Relaxed structures from a DFT study of a regular O atom near the interface of amorphous SiO2 on amorphous InGaZnO4 (model 2)

They can include metastable forms and reference structures, such as a clean host or a free molecule. Learned potentials proposed many of the starting structures, and made any amorphous part.

A reaction's end (Ga20HIn20O150Si35Zn20, charge +1), relaxed in HSE06:
246
Lattice="11 0 0 0 11 0 0 0 26.7144" pbc="T T T"
In 8.35 5.694 0.033
O 6.948 1.409 0.133
In 0.003 9.043 0.052
O 3.543 9.069 0.129
Zn 9.007 1.146 0.189
O 7.223 3.903 0.522
Zn 10.707 3.509 0.609
O 6.735 6.873 0.731
Zn 5.858 0.088 0.893
O 6.813 9.437 0.9
O 9.748 10.553 0.966
Ga 2.547 10.539 1.091
Zn 2.688 7.585 1.217
O 9.794 7.854 1.326
O 9.498 2.393 1.746
Zn 2.339 2.593 1.707
O 3.982 6.273 1.707
O 4.228 0.043 1.791
O 1.468 9.191 1.802
O 0.977 4.096 2.027
O 9.051 5.335 2.046
O 1.63 0.876 2.142
In 8.523 9.228 2.232
Zn 10.741 6.527 2.295
Zn 10.562 0.757 2.401
In 7.897 3.442 2.565
In 5.748 6.67 2.578
O 1.507 6.848 2.95
O 3.483 3.351 3
In 2.864 5.284 3.188
O 6.602 2.05 3.393
O 7.471 7.66 3.445
Ga 4.55 10.294 3.47
O 8.937 10.809 3.513
O 6.761 5.092 3.643
Ga 1.634 8.612 3.619
O 3.528 8.788 3.73
In 0.089 3.631 3.827
Ga 8.5 6.003 3.777
O 6.343 10.211 3.778
Zn 4.8 2.422 4.029
Zn 1.909 0.834 4.216
O 0.158 1.657 4.234
Ga 7.382 0.667 4.35
O 9.15 4.058 4.355
O 4.441 6.288 4.418
O 10.079 6.714 4.381
O 3.843 0.648 4.505
O 0.916 10.023 4.613
Zn 10.091 0.114 5.125
O 1.534 4.678 5.104
Zn 6.875 8.701 5.103
Ga 5.734 5.171 5.315
Ga 3.715 7.742 5.447
O 8.587 1.315 5.625
O 4.562 3.694 5.602
O 1.787 7.813 5.551
O 5.016 9.037 5.979
In 0.268 6.38 6.053
O 6.621 6.74 6.146
O 8.287 9.568 6.121
Ga 2.772 3.67 6.152
O 6.127 0.993 6.298
O 2.369 1.859 6.307
In 8.955 3.225 6.323
O 7.035 4.241 6.412
In 4.281 0.094 6.522
Ga 1.094 9.511 6.461
O 10.993 0 6.912
O 9.523 5.346 7.021
O 3.932 6.718 7.042
Zn 7.811 0.371 7.262
Zn 6.134 2.712 7.269
O 10.806 3.023 7.308
Ga 7.721 5.81 7.319
O 2.682 9.915 7.292
Ga 0.865 1.533 7.367
O 10.868 8.349 7.45
Zn 5.538 7.773 7.483
Ga 9.044 8.843 7.582
O 2.805 4.153 7.923
O 8.048 2.277 8.128
O 1.017 6.09 8.187
Zn 10.761 4.592 8.406
Ga 2.945 5.994 8.375
O 8.214 7.394 8.353
O 4.388 0.634 8.62
Zn 3.349 2.511 8.85
O 8.354 10.117 8.796
O 5.401 3.105 9.015
O 1.612 1.569 9.059
O 7.223 5.238 9.081
O 5.409 8.727 9.075
Ga 0.628 7.835 9.224
In 3.546 9.699 9.18
O 2.532 7.725 9.557
Ga 8.605 2.689 9.803
O 4.149 5.761 9.838
Ga 8.697 6.214 9.832
Ga 5.665 4.689 9.918
Zn 9.789 10.569 10.048
O 0.469 9.59 10.053
O 9.956 1.51 10.224
O 9.541 4.379 10.154
H 1.154 4.373 10.297
O 10.297 7.102 10.252
In 7.028 8.981 10.288
In 5.352 1.369 10.365
Ga 0.693 1.917 10.548
O 3.702 2.559 10.858
O 7.361 2.152 11.101
O 1.128 3.78 11.057
O 3.436 10.501 11.071
Ga 3.667 7.061 11.17
O 7.839 7.14 11.189
O 6.075 10.645 11.279
O 8.689 9.736 11.549
Ga 2.987 3.843 11.82
O 5.92 4.742 11.759
In 1.537 10.055 11.761
O 5.253 7.865 11.904
O 0.972 1.101 12.13
Zn 10.318 4.651 12.066
O 3.053 5.627 12.306
In 9.619 7.957 12.271
O 2.655 8.205 12.308
In 7.563 0.371 12.487
Zn 6.952 3.387 12.676
O 10.741 6.311 12.84
In 6.639 6.442 12.774
In 4.357 9.634 12.765
Zn 1.425 7.015 13.232
O 0.284 9.046 13.32
O 6.184 1.859 13.512
O 2.713 3.367 13.546
O 8.212 4.677 13.478
O 10.402 3.399 13.677
O 8.129 7.559 13.844
O 2.428 10.46 13.806
O 8.95 0.668 13.864
In 1.024 2.056 13.944
O 5.617 10.491 14.135
In 3.474 5.092 14.373
O 5.305 6.204 14.45
Si 1.125 9.835 14.5
Si 9.214 4.037 14.622
Si 5.619 0.986 14.766
O 0.159 0.058 14.995
O 2.155 6.501 15.117
Si 9.517 10.95 15.157
O 4.17 1.502 15.272
Si 8.163 8.079 15.378
O 8.996 9.448 15.352
O 8.291 3.001 15.45
O 4.03 8.216 15.618
Si 5.312 7.231 15.743
O 1.67 2.439 15.785
O 9.883 4.968 15.782
O 6.604 8.156 15.832
O 1.437 8.907 15.771
O 6.609 1.109 16.052
Si 2.527 7.769 16.082
Si 3.196 2.391 16.187
O 3.901 3.967 16.201
O 9.19 0.758 16.504
Si 7.984 1.823 16.514
O 8.849 7.17 16.496
O 5.097 6.213 16.979
Si 9.418 5.799 17.102
Si 4.672 4.737 17.471
O 3.21 1.936 17.717
O 2.572 7.517 17.653
O 5.944 3.887 17.874
O 8.277 5.018 17.931
O 7.967 2.384 18.02
O 10.573 6.174 18.162
O 0.782 0.782 18.429
Si 7.418 3.801 18.541
O 3.652 4.833 18.683
Si 2.048 1.764 18.823
Si 2.592 7.919 19.222
O 1.433 3.184 19.278
O 9.89 9.778 19.252
O 3.007 9.454 19.464
Si 10.879 0.048 19.574
Si 10.869 6.549 19.721
O 1.143 7.529 19.784
O 2.91 1.072 20.007
O 3.66 7.045 20.037
O 7.373 3.839 20.142
Si 3.808 5.456 20.18
O 9.947 1.134 20.352
O 9.702 7.431 20.429
O 0.141 5.147 20.5
Si 2.573 10.591 20.544
Si 9.306 8.995 20.594
O 0.977 10.495 20.638
Si 1.275 3.996 20.67
O 5.274 5.24 20.736
O 7.716 9.056 20.948
O 2.663 4.746 21.055
Si 6.505 4.441 21.372
Si 9.409 0.591 21.79
O 0.991 2.876 21.795
O 9.833 9.981 21.826
O 7.79 0.539 21.89
O 3.205 10.441 21.99
O 7.37 5.474 22.22
Si 7.265 10.013 22.21
O 5.876 3.251 22.253
O 5.676 9.883 22.301
O 10.048 1.518 22.94
Si 4.426 10.602 23.008
Si 0.464 2.272 23.184
O 4.87 1.107 23.358
O 9.626 4.988 23.4
O 8.825 7.398 23.358
Si 8.268 5.878 23.494
Si 5.302 2.628 23.604
O 7.859 9.723 23.701
O 1.388 1.228 24.028
O 3.951 3.363 24.172
O 0.471 3.484 24.235
O 0.94 6.01 24.288
Si 8.883 8.656 24.374
O 3.944 9.918 24.377
Si 10.779 4.899 24.498
O 6.447 2.802 24.747
O 3.215 7.364 24.791
O 10.315 9.16 24.839
O 7.531 5.622 24.878
Si 2.064 6.386 25.385
Si 4.019 8.656 25.363
O 5.591 8.286 25.46
Si 1.208 1.285 25.649
Si 3.462 3.534 25.698
O 8.177 8.158 25.78
O 2.776 4.978 25.902
O 10.22 4.913 26.042
O 10.789 1.836 26.19
O 2.369 2.392 26.249
O 1.546 10.83 26.258
Si 6.343 2.869 26.362
Si 6.76 8.213 26.535
O 1.321 7.155 26.595
O 4.747 3.168 26.658

A reaction's end (Ga20HIn20O150Si35Zn20, charge +1), relaxed in HSE06:
246
Lattice="11 0 0 0 11 0 0 0 26.7144" pbc="T T T"
In 8.356 5.697 0.036
In 0.005 9.054 0.069
O 3.553 9.067 0.135
Zn 9.029 1.167 0.213
O 6.97 1.418 0.156
O 7.242 3.904 0.535
Zn 10.741 3.525 0.594
O 6.73 6.866 0.734
Zn 5.881 0.091 0.907
O 6.824 9.435 0.908
O 9.755 10.571 0.991
Ga 2.564 10.531 1.099
Zn 2.69 7.583 1.216
O 9.795 7.885 1.354
Zn 2.369 2.571 1.72
O 3.984 6.265 1.703
O 4.247 0.039 1.8
O 9.549 2.425 1.778
O 1.484 9.185 1.816
O 1.028 4.09 2.005
O 9.076 5.346 2.057
O 1.652 0.861 2.157
Zn 10.734 6.561 2.323
In 8.518 9.252 2.262
Zn 10.579 0.749 2.424
In 7.918 3.443 2.582
In 5.752 6.665 2.582
O 1.506 6.847 2.957
O 3.466 3.32 3.073
In 2.854 5.273 3.162
O 6.638 2.039 3.403
O 7.478 7.654 3.445
Ga 4.576 10.278 3.474
O 8.943 10.828 3.543
O 6.776 5.084 3.629
Ga 1.653 8.602 3.635
O 3.552 8.77 3.735
In 0.075 3.609 3.767
Ga 8.512 6.006 3.792
O 6.368 10.21 3.787
Zn 4.844 2.389 4.012
Zn 1.929 0.813 4.234
O 0.183 1.652 4.241
Ga 7.388 0.677 4.427
O 9.175 4.073 4.38
O 4.447 6.257 4.415
O 10.081 6.725 4.42
O 3.871 0.63 4.518
O 0.936 10.011 4.626
Zn 10.103 0.114 5.141
O 1.548 4.647 5.057
Zn 6.904 8.696 5.109
Ga 5.763 5.162 5.306
Ga 3.736 7.718 5.448
O 4.61 3.66 5.615
O 1.808 7.794 5.571
O 8.642 1.358 5.661
Ga 2.806 3.592 5.972
O 5.038 9.013 5.987
In 0.266 6.35 6.086
O 6.641 6.742 6.115
O 8.31 9.589 6.115
O 6.178 0.977 6.258
O 2.366 1.837 6.3
In 9.041 3.263 6.383
O 7.069 4.242 6.387
In 4.34 0.051 6.523
Ga 1.112 9.503 6.473
O 0.006 0 6.921
O 3.978 6.676 7.035
O 9.529 5.339 7.1
Zn 7.862 0.407 7.293
Zn 6.17 2.716 7.251
Ga 7.718 5.812 7.312
O 2.703 9.927 7.29
Ga 0.869 1.525 7.401
O 10.919 3.105 7.406
Zn 5.58 7.76 7.496
O 10.866 8.352 7.458
Ga 9.037 8.857 7.59
O 2.771 4.119 7.835
H 1.816 4.056 7.977
O 8.052 2.311 8.134
O 1.044 6.036 8.127
O 8.174 7.421 8.339
Ga 2.919 6.194 8.406
O 4.449 0.615 8.616
Zn 10.711 4.643 8.65
O 8.346 10.134 8.801
Zn 3.372 2.404 8.871
O 5.344 3.119 8.952
O 7.117 5.303 9.047
O 1.633 1.521 9.079
O 5.385 8.704 9.092
Ga 0.572 7.88 9.237
In 3.546 9.722 9.195
O 2.472 7.785 9.484
Ga 8.565 2.694 9.836
O 4.082 5.789 9.825
Ga 8.609 6.219 9.838
Ga 5.591 4.684 9.901
O 0.404 9.585 10.094
Zn 9.755 10.612 10.089
O 9.946 1.536 10.177
O 9.401 4.405 10.173
O 10.269 7.042 10.197
In 7.005 8.996 10.304
In 5.32 1.392 10.427
Ga 0.671 2.009 10.548
O 3.718 2.659 10.846
O 1.031 3.8 10.917
O 7.311 2.143 11.106
O 3.425 10.552 11.07
Ga 3.692 7.04 11.227
O 7.819 7.173 11.198
O 6.044 10.643 11.297
O 8.661 9.749 11.564
Ga 2.731 3.874 11.713
O 5.917 4.776 11.714
In 1.516 10.105 11.759
Zn 10.554 4.677 11.936
O 5.251 7.865 11.944
O 0.906 1.103 12.119
O 2.641 8.231 12.245
O 2.992 5.64 12.294
In 9.608 7.966 12.268
In 7.516 0.355 12.539
Zn 6.898 3.41 12.667
O 10.735 6.332 12.817
In 6.66 6.423 12.804
In 4.332 9.645 12.773
Zn 1.419 7.044 13.215
O 0.279 9.052 13.315
O 6.15 1.876 13.509
O 2.605 3.383 13.477
O 8.058 4.731 13.548
O 10.321 3.47 13.626
O 8.138 7.577 13.85
O 2.429 10.441 13.801
O 8.948 0.689 13.861
In 0.926 2.116 13.908
O 5.62 10.511 14.129
In 3.438 5.058 14.32
O 5.261 6.19 14.433
Si 1.115 9.84 14.498
Si 9.151 4.095 14.594
Si 5.594 1.006 14.77
O 0.147 0.059 14.993
O 2.146 6.501 15.089
Si 9.506 10.967 15.158
O 4.135 1.506 15.257
O 8.292 3.014 15.442
Si 8.144 8.096 15.383
O 8.954 9.478 15.355
O 4.01 8.218 15.609
O 1.625 2.442 15.75
Si 5.279 7.215 15.723
O 9.831 5.017 15.759
O 6.576 8.135 15.81
O 1.419 8.905 15.767
O 6.59 1.138 16.048
Si 2.507 7.761 16.066
Si 3.146 2.389 16.162
O 3.857 3.962 16.181
O 9.176 0.775 16.504
Si 7.975 1.846 16.505
O 8.836 7.22 16.524
O 5.064 6.204 16.966
Si 9.382 5.824 17.096
Si 4.639 4.726 17.448
O 2.548 7.505 17.638
O 3.163 1.928 17.691
O 5.915 3.878 17.851
O 8.229 5.046 17.915
O 7.959 2.406 18.013
O 10.542 6.161 18.166
O 0.754 0.771 18.432
Si 7.389 3.817 18.523
O 3.639 4.815 18.679
Si 2.022 1.754 18.814
Si 2.573 7.907 19.206
O 1.41 3.172 19.28
O 9.873 9.77 19.269
O 2.989 9.441 19.457
Si 10.863 0.039 19.584
Si 10.851 6.538 19.72
O 1.126 7.516 19.775
O 2.898 1.062 19.988
O 3.644 7.034 20.02
O 7.346 3.855 20.127
Si 3.793 5.446 20.172
O 9.936 1.124 20.371
O 9.692 7.421 20.443
O 0.124 5.137 20.503
Si 2.564 10.583 20.535
Si 9.297 8.983 20.611
O 0.969 10.49 20.644
Si 1.259 3.987 20.669
O 5.25 5.238 20.755
O 2.647 4.739 21.05
O 7.709 9.047 20.971
Si 6.494 4.446 21.371
Si 9.408 0.579 21.81
O 0.984 2.87 21.8
O 9.829 9.967 21.845
O 7.79 0.53 21.92
O 3.208 10.445 21.98
O 7.368 5.474 22.22
Si 7.263 10.004 22.232
O 5.888 3.25 22.264
O 5.673 9.878 22.32
O 10.054 1.503 22.96
Si 4.418 10.602 23.009
Si 0.467 2.267 23.193
O 4.863 1.107 23.364
O 9.63 4.982 23.397
O 8.834 7.39 23.372
Si 8.269 5.87 23.495
Si 5.31 2.624 23.61
O 7.854 9.708 23.724
O 1.399 1.229 24.039
O 3.965 3.367 24.186
O 0.473 3.482 24.242
O 0.949 6.008 24.288
Si 8.887 8.646 24.388
O 3.931 9.915 24.376
Si 10.784 4.9 24.494
O 6.452 2.788 24.76
O 3.227 7.358 24.803
O 7.536 5.607 24.88
O 10.314 9.161 24.858
Si 2.068 6.385 25.39
Si 4.025 8.658 25.366
O 5.601 8.3 25.465
Si 1.222 1.283 25.659
Si 3.474 3.536 25.709
O 8.187 8.136 25.794
O 2.777 4.975 25.912
O 10.225 4.921 26.039
O 10.805 1.841 26.203
O 2.39 2.384 26.261
O 1.552 10.828 26.272
Si 6.357 2.871 26.374
Si 6.766 8.211 26.544
O 1.323 7.157 26.598
O 4.76 3.178 26.677
